Relaxed surfaces of GaSi4Fe5 (R-3m)

Miller indices refer to the conventional cell with roughly a = 3.9 Å, c = 23.9 Å. A slab's termination, or an adsorbate's site, needn't be the most stable one. Unless it was free, the lattice is the bulk crystal's, which may come from another functional.

A (1 0 -1 10) slab (20 Fe, 4 Ga and 16 Si atoms), relaxed in RPBE:
40
Lattice="3.9524 0 0 0 14.0032 0 0 0 20.2344" pbc="T T F"
Ga 1.976 8.423 6.713
Si 1.976 0.127 7.111
Si 1.976 2.879 7.126
Si 1.976 5.627 7.135
Fe 0 9.893 7.122
Si 1.976 11.291 7.117
Fe 0 1.498 7.233
Fe 0 4.248 7.247
Fe 0 6.965 7.209
Fe 0 12.761 7.153
Si 0 8.454 9.021
Si 0 0.091 9.142
Si 0 2.882 9.141
Si 0 5.657 9.136
Ga 0 11.265 9.091
Fe 1.976 12.727 9.115
Fe 1.976 1.529 9.151
Fe 1.976 4.261 9.187
Fe 1.976 7.034 9.18
Fe 1.976 9.792 9.163
Fe 0 7.071 11.048
Ga 1.976 0.067 11.143
Fe 0 1.541 11.071
Fe 0 4.298 11.054
Si 1.976 5.675 11.098
Si 1.976 8.45 11.093
Fe 0 9.803 11.083
Si 1.976 11.241 11.093
Fe 0 12.609 11.119
Si 1.976 2.879 11.213
Fe 1.976 4.367 13.026
Fe 1.976 7.084 12.987
Fe 1.976 9.834 13.002
Si 0 0.041 13.117
Fe 1.976 1.439 13.113
Si 0 5.705 13.1
Si 0 8.453 13.108
Si 0 11.205 13.123
Fe 1.976 12.575 13.081
Ga 0 2.91 13.521

A (1 0 -1 10) slab with H added as an adsorbate (40 Fe, 8 Ga, 1 H and 32 Si atoms), relaxed in RPBE with the first 40 atoms held:
81
Lattice="7.9047 0 0 0 14.0032 0 0 0 20.2344" pbc="T T F"
Ga 1.976 8.423 5.463
Ga 5.929 8.423 5.463
Si 1.976 0.127 5.861
Si 5.929 0.127 5.861
Si 1.976 2.879 5.876
Si 5.929 2.879 5.876
Si 1.976 5.627 5.885
Si 5.929 5.627 5.885
Fe 0 9.893 5.872
Fe 3.952 9.893 5.872
Si 1.976 11.291 5.867
Si 5.929 11.291 5.867
Fe 0 12.761 5.903
Fe 3.952 12.761 5.903
Fe 0 1.498 5.983
Fe 3.952 1.498 5.983
Fe 0 4.248 5.997
Fe 3.952 4.248 5.997
Fe 0 6.965 5.959
Fe 3.952 6.965 5.959
Si 0 8.454 7.771
Si 3.952 8.454 7.771
Ga 0 11.265 7.841
Ga 3.952 11.265 7.841
Si 0 0.091 7.892
Si 3.952 0.091 7.892
Fe 1.976 1.529 7.901
Fe 5.929 1.529 7.901
Si 0 2.882 7.891
Si 3.952 2.882 7.891
Fe 1.976 4.261 7.937
Fe 5.929 4.261 7.937
Si 0 5.657 7.886
Si 3.952 5.657 7.886
Fe 1.976 7.034 7.93
Fe 5.929 7.034 7.93
Fe 1.976 9.792 7.913
Fe 5.929 9.792 7.913
Fe 1.976 12.727 7.865
Fe 5.929 12.727 7.865
Fe 0.01 1.541 9.825
Fe 3.941 1.541 9.825
Fe -0.001 4.3 9.803
Fe 3.953 4.3 9.804
Si 1.976 5.681 9.845
Fe 3.955 7.07 9.8
Fe 7.902 7.07 9.8
Si 1.976 8.448 9.845
Si 5.928 8.45 9.844
Fe 0 9.802 9.834
Fe 3.953 9.802 9.834
Si 1.976 11.237 9.844
Si 5.928 11.241 9.844
Ga 1.976 0.058 9.895
Ga 5.928 0.066 9.889
Si 5.929 5.671 9.854
Fe 0.001 12.607 9.872
Fe 3.951 12.606 9.872
Si 1.976 2.896 9.961
Si 5.928 2.879 9.954
Fe 1.976 7.082 11.741
Fe 5.928 7.081 11.739
Fe 5.927 1.448 11.842
Fe 5.93 4.34 11.784
Fe 1.975 4.386 11.763
Si 3.963 5.694 11.848
Si 7.894 5.695 11.848
Fe 1.976 9.83 11.754
Fe 5.928 9.835 11.753
Fe 1.975 12.561 11.829
Fe 5.929 12.581 11.835
Si 3.954 0.057 11.869
Si 7.902 0.058 11.868
Fe 1.975 1.434 11.888
Si 0.002 8.452 11.854
Si 3.95 8.453 11.854
Si 3.957 11.204 11.873
Si 7.9 11.203 11.873
Ga 0.012 2.879 12.285
Ga 3.939 2.883 12.285
H 1.941 1.463 13.419

A (1 0 -1 10) slab with H added as an adsorbate (40 Fe, 8 Ga, 1 H and 32 Si atoms), relaxed in RPBE with the first 40 atoms held:
81
Lattice="7.9047 0 0 0 14.0032 0 0 0 20.2344" pbc="T T F"
Ga 1.976 8.423 5.463
Ga 5.929 8.423 5.463
Si 1.976 0.127 5.861
Si 5.929 0.127 5.861
Si 1.976 2.879 5.876
Si 5.929 2.879 5.876
Si 1.976 5.627 5.885
Si 5.929 5.627 5.885
Fe 0 9.893 5.872
Fe 3.952 9.893 5.872
Si 1.976 11.291 5.867
Si 5.929 11.291 5.867
Fe 0 12.761 5.903
Fe 3.952 12.761 5.903
Fe 0 1.498 5.983
Fe 3.952 1.498 5.983
Fe 0 4.248 5.997
Fe 3.952 4.248 5.997
Fe 0 6.965 5.959
Fe 3.952 6.965 5.959
Si 0 8.454 7.771
Si 3.952 8.454 7.771
Ga 0 11.265 7.841
Ga 3.952 11.265 7.841
Si 0 0.091 7.892
Si 3.952 0.091 7.892
Fe 1.976 1.529 7.901
Fe 5.929 1.529 7.901
Si 0 2.882 7.891
Si 3.952 2.882 7.891
Fe 1.976 4.261 7.937
Fe 5.929 4.261 7.937
Si 0 5.657 7.886
Si 3.952 5.657 7.886
Fe 1.976 7.034 7.93
Fe 5.929 7.034 7.93
Fe 1.976 9.792 7.913
Fe 5.929 9.792 7.913
Fe 1.976 12.727 7.865
Fe 5.929 12.727 7.865
Fe 3.954 1.542 9.824
Fe 7.903 1.542 9.824
Fe 0.002 4.297 9.809
Fe 3.95 4.297 9.809
Si 5.929 5.68 9.839
Fe 0.002 7.068 9.803
Fe 3.951 7.068 9.803
Si 1.976 8.449 9.845
Si 5.929 8.449 9.845
Fe 0 9.802 9.834
Fe 3.953 9.802 9.834
Si 1.976 11.241 9.844
Si 5.929 11.242 9.844
Ga 1.976 0.077 9.9
Ga 5.929 0.061 9.884
Si 1.976 2.879 9.93
Si 5.929 2.878 9.948
Si 1.976 5.67 9.85
Fe 0.004 12.611 9.874
Fe 3.949 12.611 9.874
Fe 1.976 7.068 11.738
Fe 5.929 7.074 11.74
Fe 1.976 4.306 11.792
Fe 5.929 4.394 11.762
Fe 1.976 9.835 11.752
Fe 5.929 9.835 11.753
Fe 1.976 12.589 11.834
Fe 5.929 12.581 11.832
Si 0.015 0.048 11.879
Si 3.937 0.048 11.879
Fe 5.929 1.405 11.851
Fe 1.976 1.509 11.877
Si 0.014 5.694 11.862
Si 3.938 5.694 11.862
Si 3.953 8.45 11.854
Si 7.904 8.45 11.854
Si 3.954 11.207 11.871
Si 7.903 11.207 11.871
Ga 4.035 2.904 12.215
Ga 7.822 2.904 12.215
H 1.976 2.915 12.885

A (1 0 -1 10) slab with CH3 added as an adsorbate (1 C, 40 Fe, 8 Ga, 3 H and 32 Si atoms), relaxed in RPBE with the first 40 atoms held:
84
Lattice="7.9047 0 0 0 14.0032 0 0 0 20.2344" pbc="T T F"
Ga 1.976 8.423 5.463
Ga 5.929 8.423 5.463
Si 1.976 0.127 5.861
Si 5.929 0.127 5.861
Si 1.976 2.879 5.876
Si 5.929 2.879 5.876
Si 1.976 5.627 5.885
Si 5.929 5.627 5.885
Fe 0 9.893 5.872
Fe 3.952 9.893 5.872
Si 1.976 11.291 5.867
Si 5.929 11.291 5.867
Fe 0 12.761 5.903
Fe 3.952 12.761 5.903
Fe 0 1.498 5.983
Fe 3.952 1.498 5.983
Fe 0 4.248 5.997
Fe 3.952 4.248 5.997
Fe 0 6.965 5.959
Fe 3.952 6.965 5.959
Si 0 8.454 7.771
Si 3.952 8.454 7.771
Ga 0 11.265 7.841
Ga 3.952 11.265 7.841
Si 0 0.091 7.892
Si 3.952 0.091 7.892
Fe 1.976 1.529 7.901
Fe 5.929 1.529 7.901
Si 0 2.882 7.891
Si 3.952 2.882 7.891
Fe 1.976 4.261 7.937
Fe 5.929 4.261 7.937
Si 0 5.657 7.886
Si 3.952 5.657 7.886
Fe 1.976 7.034 7.93
Fe 5.929 7.034 7.93
Fe 1.976 9.792 7.913
Fe 5.929 9.792 7.913
Fe 1.976 12.727 7.865
Fe 5.929 12.727 7.865
Fe 3.968 1.544 9.828
Fe 7.889 1.544 9.828
Fe 3.957 4.294 9.808
Fe 7.9 4.294 9.808
Fe 0.002 7.069 9.801
Fe 3.951 7.069 9.801
Si 5.929 8.446 9.846
Si 1.976 8.452 9.847
Fe 3.956 9.804 9.84
Fe 7.901 9.804 9.84
Si 1.976 11.234 9.834
Ga 1.976 0.065 9.869
Ga 5.929 0.073 9.923
Si 1.976 2.885 9.945
Si 1.976 5.671 9.851
Si 5.929 5.673 9.85
Si 5.929 11.233 9.859
Fe 3.974 12.601 9.872
Fe 7.883 12.601 9.872
Si 5.929 2.882 9.963
Fe 1.976 7.078 11.74
Fe 5.929 7.073 11.737
Si 0.091 0.049 11.777
Si 3.862 0.049 11.777
Fe 1.976 1.481 11.83
Fe 1.976 4.342 11.774
Fe 5.929 4.345 11.783
Si 0.006 5.689 11.841
Si 3.947 5.689 11.841
Fe 1.976 9.849 11.759
Fe 5.929 9.829 11.757
Fe 1.976 12.546 11.805
Si 0.007 8.451 11.852
Si 3.946 8.451 11.852
Si 3.973 11.214 11.882
Si 7.884 11.214 11.882
Fe 5.929 12.652 11.946
Fe 5.929 1.278 12.02
Ga 3.979 2.887 12.303
Ga 7.878 2.887 12.303
C 5.929 0.078 13.751
H 5.929 12.926 13.771
H 5.032 0.322 14.335
H 6.825 0.322 14.335

A (1 0 -1 10) slab with CH3 added as an adsorbate (1 C, 40 Fe, 8 Ga, 3 H and 32 Si atoms), relaxed in RPBE with the first 40 atoms held:
84
Lattice="7.9047 0 0 0 14.0032 0 0 0 20.2344" pbc="T T F"
Ga 1.976 8.423 5.463
Ga 5.929 8.423 5.463
Si 1.976 0.127 5.861
Si 5.929 0.127 5.861
Si 1.976 2.879 5.876
Si 5.929 2.879 5.876
Si 1.976 5.627 5.885
Si 5.929 5.627 5.885
Fe 0 9.893 5.872
Fe 3.952 9.893 5.872
Si 1.976 11.291 5.867
Si 5.929 11.291 5.867
Fe 0 12.761 5.903
Fe 3.952 12.761 5.903
Fe 0 1.498 5.983
Fe 3.952 1.498 5.983
Fe 0 4.248 5.997
Fe 3.952 4.248 5.997
Fe 0 6.965 5.959
Fe 3.952 6.965 5.959
Si 0 8.454 7.771
Si 3.952 8.454 7.771
Ga 0 11.265 7.841
Ga 3.952 11.265 7.841
Si 0 0.091 7.892
Si 3.952 0.091 7.892
Fe 1.976 1.529 7.901
Fe 5.929 1.529 7.901
Si 0 2.882 7.891
Si 3.952 2.882 7.891
Fe 1.976 4.261 7.937
Fe 5.929 4.261 7.937
Si 0 5.657 7.886
Si 3.952 5.657 7.886
Fe 1.976 7.034 7.93
Fe 5.929 7.034 7.93
Fe 1.976 9.792 7.913
Fe 5.929 9.792 7.913
Fe 1.976 12.727 7.865
Fe 5.929 12.727 7.865
Fe 0.006 1.539 9.821
Fe 3.947 1.539 9.821
Fe 3.954 4.297 9.803
Fe 7.904 4.297 9.803
Si 1.976 5.674 9.847
Si 5.929 5.674 9.847
Fe 3.954 7.07 9.798
Fe 7.903 7.07 9.798
Si 1.976 8.442 9.842
Si 5.929 8.449 9.843
Fe 0.003 9.8 9.832
Fe 3.95 9.8 9.832
Si 5.929 11.237 9.838
Ga 1.976 0.057 9.916
Ga 5.929 0.068 9.886
Si 1.976 11.231 9.863
Fe 0.018 12.607 9.877
Fe 3.934 12.607 9.877
Si 1.976 2.883 9.958
Si 5.929 2.878 9.958
Fe 1.976 7.074 11.738
Fe 5.929 7.082 11.737
Fe 1.976 9.81 11.747
Fe 1.976 4.368 11.773
Fe 5.929 4.367 11.773
Si 0.001 5.702 11.847
Si 3.952 5.702 11.847
Fe 5.929 9.834 11.755
Si 3.957 11.205 11.847
Si 7.901 11.205 11.847
Fe 5.929 12.573 11.807
Si 3.963 0.057 11.85
Si 7.894 0.057 11.85
Fe 5.929 1.445 11.856
Fe 1.976 1.456 11.858
Si 3.958 8.444 11.855
Si 7.899 8.444 11.855
Fe 1.976 12.577 11.978
Ga 3.957 2.915 12.266
Ga 7.9 2.915 12.266
C 1.976 12.446 14.071
H 1.976 11.408 14.425
H 1.084 12.953 14.458
H 2.869 12.953 14.458

A (1 0 -1 10) slab with CH3 added as an adsorbate (1 C, 40 Fe, 8 Ga, 3 H and 32 Si atoms), relaxed in RPBE with the first 40 atoms held:
84
Lattice="7.9047 0 0 0 14.0032 0 0 0 20.2344" pbc="T T F"
Ga 1.976 8.423 5.463
Ga 5.929 8.423 5.463
Si 1.976 0.127 5.861
Si 5.929 0.127 5.861
Si 1.976 2.879 5.876
Si 5.929 2.879 5.876
Si 1.976 5.627 5.885
Si 5.929 5.627 5.885
Fe 0 9.893 5.872
Fe 3.952 9.893 5.872
Si 1.976 11.291 5.867
Si 5.929 11.291 5.867
Fe 0 12.761 5.903
Fe 3.952 12.761 5.903
Fe 0 1.498 5.983
Fe 3.952 1.498 5.983
Fe 0 4.248 5.997
Fe 3.952 4.248 5.997
Fe 0 6.965 5.959
Fe 3.952 6.965 5.959
Si 0 8.454 7.771
Si 3.952 8.454 7.771
Ga 0 11.265 7.841
Ga 3.952 11.265 7.841
Si 0 0.091 7.892
Si 3.952 0.091 7.892
Fe 1.976 1.529 7.901
Fe 5.929 1.529 7.901
Si 0 2.882 7.891
Si 3.952 2.882 7.891
Fe 1.976 4.261 7.937
Fe 5.929 4.261 7.937
Si 0 5.657 7.886
Si 3.952 5.657 7.886
Fe 1.976 7.034 7.93
Fe 5.929 7.034 7.93
Fe 1.976 9.792 7.913
Fe 5.929 9.792 7.913
Fe 1.976 12.727 7.865
Fe 5.929 12.727 7.865
Fe 0.002 1.532 9.838
Fe 3.937 1.546 9.828
Fe 0.003 4.295 9.804
Fe 3.949 4.299 9.806
Si 1.977 5.678 9.845
Si 5.929 5.673 9.848
Fe 3.955 7.07 9.799
Fe 7.903 7.07 9.796
Si 1.976 8.446 9.843
Si 5.93 8.451 9.842
Fe 0.002 9.806 9.833
Fe 3.951 9.797 9.835
Si 1.975 11.237 9.849
Si 5.93 11.237 9.836
Ga 1.977 0.068 9.903
Ga 5.917 0.066 9.872
Si 5.927 2.883 9.946
Fe 0.01 12.619 9.894
Fe 3.937 12.595 9.871
Si 1.974 2.875 9.975
Fe 1.977 7.08 11.738
Fe 5.928 7.085 11.735
Si 4.027 0.044 11.796
Fe 5.937 1.464 11.837
Fe 1.974 4.377 11.773
Fe 5.927 4.357 11.773
Si 3.959 5.703 11.849
Si 7.897 5.705 11.84
Si 7.902 8.449 11.849
Fe 1.972 9.827 11.75
Fe 5.929 9.837 11.754
Fe 5.939 12.556 11.809
Si 7.846 0.042 11.864
Fe 2.006 1.376 11.93
Si 3.955 8.453 11.86
Si 0.012 11.204 11.857
Si 3.95 11.187 11.874
Fe 2.026 12.611 11.889
Ga 0.015 2.907 12.232
Ga 3.944 2.915 12.274
C 1.269 13.959 13.505
H 1.885 0.846 13.821
H 1.888 13.048 13.769
H 0.409 13.933 14.189
